Relaxed structures from a DFT study of TaCl5 adsorbed on Si(100)-(2×1), with one F on each dimer atom

They can include metastable forms and reference structures, such as a clean host or a free molecule. Learned potentials proposed many of the starting structures, and made any amorphous part.

A slab (Cl5F8H16Si56Ta), relaxed in r2SCAN+rVV10 with the first 32 atoms held:
86
Lattice="10.8715 0 0 0 10.8715 0 0 0 31" pbc="T T F"
H 0.805 0.805 5.004
H 6.24 0.804 5
H 1.912 1.912 5.004
H 7.35 1.914 5
H 3.523 3.523 5.004
H 8.957 3.522 5
H 4.63 4.63 5.004
H 10.068 4.632 5
H 0.804 6.24 5
H 6.241 6.241 5.004
H 7.348 7.348 5.004
H 1.914 7.35 5
H 3.522 8.957 5
H 8.959 8.959 5.004
H 4.632 10.068 5
H 10.066 10.066 5.004
Si 0 0 5.927
Si 5.436 0 5.927
Si 2.718 2.718 5.927
Si 8.154 2.718 5.927
Si 0 5.436 5.927
Si 5.436 5.436 5.927
Si 2.718 8.154 5.927
Si 8.154 8.154 5.927
Si 4.077 1.359 7.286
Si 9.513 1.359 7.286
Si 1.359 4.077 7.286
Si 6.795 4.077 7.286
Si 4.077 6.795 7.286
Si 9.513 6.795 7.286
Si 1.359 9.513 7.286
Si 6.795 9.513 7.286
Si 8.137 0.023 8.642
Si 5.458 2.702 8.64
Si 10.849 2.74 8.646
Si 8.176 5.414 8.647
Si 2.696 5.453 8.642
Si 0.017 8.132 8.64
Si 5.421 8.168 8.642
Si 2.734 10.856 8.642
Si 1.355 1.363 9.934
Si 4.08 4.079 9.928
Si 6.8 6.79 9.936
Si 9.511 9.51 9.928
Si 6.814 1.381 10.065
Si 9.514 4.077 10.082
Si 1.337 6.776 10.065
Si 4.078 9.512 10.055
Si 10.86 0.004 11.257
Si 2.715 2.73 11.257
Si 5.445 5.425 11.263
Si 8.165 8.146 11.263
Si 5.451 0.014 11.421
Si 2.704 8.14 11.421
Si 8.159 2.735 11.495
Si 10.856 5.431 11.495
Si 4.051 1.419 12.691
Si 4.108 6.739 12.69
Si 1.3 9.54 12.691
Si 6.851 9.482 12.69
Si 9.563 1.296 12.76
Si 1.423 4.028 12.76
Si 6.746 4.152 12.776
Si 9.439 6.845 12.776
Si 2.282 0.437 13.867
Si 0.589 2.13 13.858
Si 4.928 3.215 13.934
Si 3.245 4.94 13.938
Si 5.873 7.717 13.874
Si 10.376 8.663 13.934
Si 8.651 10.346 13.939
Si 7.567 6.024 13.956
F 2.64 0.079 15.387
F 5.469 8.121 15.371
F 0.398 2.321 15.507
F 5.232 2.805 15.453
Cl 8.389 2.903 15.526
Cl 10.691 5.204 15.511
F 2.951 5.344 15.459
F 7.746 5.847 15.54
F 10.786 8.359 15.452
F 8.249 10.64 15.46
Ta 10.082 3.521 17.058
Cl 9.835 1.462 18.029
Cl 1.278 3.77 18.01
Cl 8.852 4.765 18.442

A slab (Cl5F8H16Si56Ta), relaxed in r2SCAN+rVV10 with the first 32 atoms held:
86
Lattice="10.8715 0 0 0 10.8715 0 0 0 31" pbc="T T F"
H 0.805 0.805 5.004
H 6.24 0.804 5
H 1.912 1.912 5.004
H 7.35 1.914 5
H 3.523 3.523 5.004
H 8.957 3.522 5
H 4.63 4.63 5.004
H 10.068 4.632 5
H 0.804 6.24 5
H 6.241 6.241 5.004
H 7.348 7.348 5.004
H 1.914 7.35 5
H 3.522 8.957 5
H 8.959 8.959 5.004
H 4.632 10.068 5
H 10.066 10.066 5.004
Si 0 0 5.927
Si 5.436 0 5.927
Si 2.718 2.718 5.927
Si 8.154 2.718 5.927
Si 0 5.436 5.927
Si 5.436 5.436 5.927
Si 2.718 8.154 5.927
Si 8.154 8.154 5.927
Si 4.077 1.359 7.286
Si 9.513 1.359 7.286
Si 1.359 4.077 7.286
Si 6.795 4.077 7.286
Si 4.077 6.795 7.286
Si 9.513 6.795 7.286
Si 1.359 9.513 7.286
Si 6.795 9.513 7.286
Si 8.136 0.019 8.643
Si 5.457 2.697 8.645
Si 10.851 2.74 8.641
Si 8.174 5.414 8.643
Si 2.697 5.457 8.642
Si 0.02 8.134 8.645
Si 5.414 8.175 8.64
Si 2.739 10.851 8.643
Si 1.362 1.365 9.924
Si 4.076 4.079 9.927
Si 6.788 6.791 9.923
Si 9.514 9.513 9.933
Si 6.799 1.356 10.073
Si 9.513 4.074 10.072
Si 1.36 6.795 10.072
Si 4.079 9.513 10.072
Si 8.143 8.151 11.248
Si 0.004 0.01 11.252
Si 2.718 2.724 11.253
Si 5.432 5.437 11.255
Si 8.16 2.711 11.469
Si 0.002 5.433 11.463
Si 2.721 8.153 11.465
Si 5.443 10.866 11.466
Si 9.584 1.298 12.739
Si 4.023 1.42 12.715
Si 1.416 4.018 12.733
Si 6.736 4.132 12.719
Si 4.137 6.739 12.735
Si 9.436 6.842 12.713
Si 6.856 9.442 12.735
Si 1.313 9.589 12.72
Si 2.237 0.509 13.947
Si 4.934 3.22 13.929
Si 3.22 4.934 13.936
Si 7.648 5.921 13.945
Si 10.362 8.66 13.87
Si 0.512 2.217 13.956
Si 5.939 7.644 13.955
Si 8.633 10.39 13.959
F 0.106 8.027 15.276
F 8.098 0.046 15.366
F 2.731 0.112 15.414
F 0.116 2.652 15.444
F 5.324 2.828 15.431
F 2.829 5.323 15.439
F 8.053 5.442 15.416
F 5.512 8.041 15.444
Cl 10.799 10.531 16.842
Cl 8.515 8.246 16.901
Cl 2.193 8.29 17.418
Cl 10.768 5.993 17.48
Ta 10.767 8.293 17.564
Cl 10.493 8.628 19.756

A slab (Cl5F8H16Si56Ta), relaxed in r2SCAN+rVV10 with the first 32 atoms held:
86
Lattice="10.8715 0 0 0 10.8715 0 0 0 31" pbc="T T F"
H 0.805 0.805 5.004
H 6.24 0.804 5
H 1.912 1.912 5.004
H 7.35 1.914 5
H 3.523 3.523 5.004
H 8.957 3.522 5
H 4.63 4.63 5.004
H 10.068 4.632 5
H 0.804 6.24 5
H 6.241 6.241 5.004
H 7.348 7.348 5.004
H 1.914 7.35 5
H 3.522 8.957 5
H 8.959 8.959 5.004
H 4.632 10.068 5
H 10.066 10.066 5.004
Si 0 0 5.927
Si 5.436 0 5.927
Si 2.718 2.718 5.927
Si 8.154 2.718 5.927
Si 0 5.436 5.927
Si 5.436 5.436 5.927
Si 2.718 8.154 5.927
Si 8.154 8.154 5.927
Si 4.077 1.359 7.286
Si 9.513 1.359 7.286
Si 1.359 4.077 7.286
Si 6.795 4.077 7.286
Si 4.077 6.795 7.286
Si 9.513 6.795 7.286
Si 1.359 9.513 7.286
Si 6.795 9.513 7.286
Si 8.133 0.022 8.645
Si 5.455 2.699 8.643
Si 10.85 2.738 8.643
Si 8.176 5.415 8.641
Si 2.698 5.456 8.644
Si 0.021 8.133 8.642
Si 5.416 8.175 8.643
Si 2.739 10.85 8.641
Si 1.356 1.353 9.924
Si 4.077 4.077 9.933
Si 6.801 6.798 9.923
Si 9.514 9.511 9.927
Si 6.791 1.363 10.073
Si 9.511 4.077 10.072
Si 1.359 6.795 10.072
Si 4.077 9.515 10.072
Si 5.447 5.439 11.249
Si 2.715 2.708 11.25
Si 8.159 8.153 11.255
Si 0.001 10.866 11.254
Si 5.43 0.007 11.468
Si 8.148 2.724 11.467
Si 10.869 5.437 11.465
Si 2.717 8.156 11.464
Si 9.567 1.299 12.716
Si 4.006 1.42 12.737
Si 1.406 4 12.718
Si 6.734 4.148 12.736
Si 4.154 6.747 12.716
Si 9.453 6.851 12.734
Si 6.854 9.458 12.718
Si 1.302 9.572 12.734
Si 0.483 2.21 13.946
Si 3.227 4.928 13.871
Si 5.943 7.67 13.945
Si 10.37 8.656 13.936
Si 8.656 10.369 13.929
Si 2.207 0.501 13.955
Si 4.957 3.197 13.958
Si 7.652 5.946 13.955
F 2.607 5.553 15.278
F 2.604 0.068 15.443
F 10.866 2.61 15.415
F 5.492 2.666 15.364
F 8.082 5.549 15.444
F 5.54 8.152 15.415
F 10.761 8.265 15.439
F 8.265 10.761 15.431
Cl 2.803 3.059 16.857
Cl 5.088 5.345 16.876
Cl 0.544 5.302 17.449
Cl 2.841 7.598 17.47
Ta 2.843 5.3 17.567
Cl 3.144 4.978 19.757

A slab (Cl5F8H16Si56Ta), relaxed in r2SCAN+rVV10 with the first 32 atoms held:
86
Lattice="10.8715 0 0 0 10.8715 0 0 0 31" pbc="T T F"
H 0.805 0.805 5.004
H 6.24 0.804 5
H 1.912 1.912 5.004
H 7.35 1.914 5
H 3.523 3.523 5.004
H 8.957 3.522 5
H 4.63 4.63 5.004
H 10.068 4.632 5
H 0.804 6.24 5
H 6.241 6.241 5.004
H 7.348 7.348 5.004
H 1.914 7.35 5
H 3.522 8.957 5
H 8.959 8.959 5.004
H 4.632 10.068 5
H 10.066 10.066 5.004
Si 0 0 5.927
Si 5.436 0 5.927
Si 2.718 2.718 5.927
Si 8.154 2.718 5.927
Si 0 5.436 5.927
Si 5.436 5.436 5.927
Si 2.718 8.154 5.927
Si 8.154 8.154 5.927
Si 4.077 1.359 7.286
Si 9.513 1.359 7.286
Si 1.359 4.077 7.286
Si 6.795 4.077 7.286
Si 4.077 6.795 7.286
Si 9.513 6.795 7.286
Si 1.359 9.513 7.286
Si 6.795 9.513 7.286
Si 8.137 0.02 8.64
Si 5.455 2.702 8.64
Si 10.852 2.741 8.646
Si 8.177 5.416 8.646
Si 2.694 5.453 8.642
Si 0.018 8.13 8.642
Si 5.42 8.171 8.642
Si 2.735 10.855 8.642
Si 1.36 1.365 9.936
Si 4.074 4.076 9.928
Si 6.801 6.796 9.935
Si 9.512 9.51 9.928
Si 6.809 1.374 10.058
Si 9.521 4.086 10.08
Si 1.338 6.774 10.069
Si 4.074 9.51 10.058
Si 10.868 0 11.253
Si 2.713 2.73 11.268
Si 5.436 5.432 11.252
Si 8.166 8.149 11.268
Si 5.447 0.011 11.423
Si 2.701 8.137 11.428
Si 8.165 2.729 11.468
Si 10.865 5.429 11.51
Si 9.578 1.309 12.735
Si 4.048 1.413 12.696
Si 6.745 4.142 12.735
Si 4.106 6.733 12.698
Si 1.297 9.541 12.698
Si 6.848 9.483 12.696
Si 1.418 4.008 12.784
Si 9.444 6.854 12.784
Si 2.272 0.442 13.874
Si 0.568 2.127 13.925
Si 4.948 3.207 13.923
Si 3.25 4.925 13.945
Si 7.563 6.004 13.925
Si 5.878 7.707 13.874
Si 10.361 8.686 13.945
Si 8.643 10.384 13.923
F 2.658 0.059 15.383
F 5.332 2.807 15.428
F 5.495 8.094 15.383
F 8.242 10.768 15.428
F 0.306 2.274 15.505
Cl 10.681 5.246 15.474
F 2.966 5.323 15.471
F 7.71 5.741 15.505
F 10.759 8.402 15.471
Cl 8.511 3.074 16.688
Ta 9.974 4.537 17.629
Cl 1.236 3.961 18.089
Cl 9.396 6.669 18.091
Cl 9.295 3.854 19.72

A slab (Cl5F8H16Si56Ta), relaxed in r2SCAN+rVV10 with the first 32 atoms held:
86
Lattice="10.8715 0 0 0 10.8715 0 0 0 31" pbc="T T F"
H 0.805 0.805 5.004
H 6.24 0.804 5
H 1.912 1.912 5.004
H 7.35 1.914 5
H 3.523 3.523 5.004
H 8.957 3.522 5
H 4.63 4.63 5.004
H 10.068 4.632 5
H 0.804 6.24 5
H 6.241 6.241 5.004
H 7.348 7.348 5.004
H 1.914 7.35 5
H 3.522 8.957 5
H 8.959 8.959 5.004
H 4.632 10.068 5
H 10.066 10.066 5.004
Si 0 0 5.927
Si 5.436 0 5.927
Si 2.718 2.718 5.927
Si 8.154 2.718 5.927
Si 0 5.436 5.927
Si 5.436 5.436 5.927
Si 2.718 8.154 5.927
Si 8.154 8.154 5.927
Si 4.077 1.359 7.286
Si 9.513 1.359 7.286
Si 1.359 4.077 7.286
Si 6.795 4.077 7.286
Si 4.077 6.795 7.286
Si 9.513 6.795 7.286
Si 1.359 9.513 7.286
Si 6.795 9.513 7.286
Si 8.146 0.018 8.644
Si 5.458 2.7 8.642
Si 10.855 2.725 8.643
Si 8.171 5.415 8.642
Si 2.696 5.469 8.638
Si 0.023 8.137 8.647
Si 5.403 8.175 8.638
Si 2.735 10.849 8.646
Si 1.352 1.341 9.944
Si 4.082 4.098 9.913
Si 6.779 6.796 9.916
Si 9.529 9.52 9.945
Si 6.804 1.356 10.062
Si 9.518 4.068 10.059
Si 1.368 6.808 10.079
Si 4.059 9.5 10.077
Si 2.711 2.745 11.216
Si 8.131 8.162 11.225
Si 5.43 5.446 11.265
Si 0.032 10.84 11.32
Si 0.006 5.432 11.439
Si 5.438 10.86 11.434
Si 8.17 2.707 11.457
Si 2.713 8.154 11.515
Si 4.032 1.441 12.643
Si 9.573 1.294 12.749
Si 1.421 4.027 12.716
Si 6.753 4.131 12.705
Si 9.437 6.846 12.654
Si 6.841 9.455 12.717
Si 4.136 6.733 12.771
Si 1.306 9.528 12.864
Si 2.251 0.569 13.886
Si 0.508 2.232 13.935
Si 4.957 3.204 13.893
Si 3.236 4.895 13.938
Si 7.671 5.932 13.905
Si 5.964 7.646 13.943
Si 8.633 10.366 13.939
Si 10.279 8.606 13.953
F 0.164 2.625 15.446
F 5.367 2.796 15.389
F 8.091 5.535 15.399
F 10.342 7.986 15.431
F 8.213 10.745 15.436
F 2.857 5.167 15.47
F 5.65 8.042 15.462
Cl 3.152 0.509 15.818
Cl 2.421 8.198 15.85
F 0.428 10.364 15.966
Ta 1.555 9.764 17.39
Cl 1.01 0.856 18.448
Cl 0.199 8.381 18.509
Cl 3.499 9.596 18.596
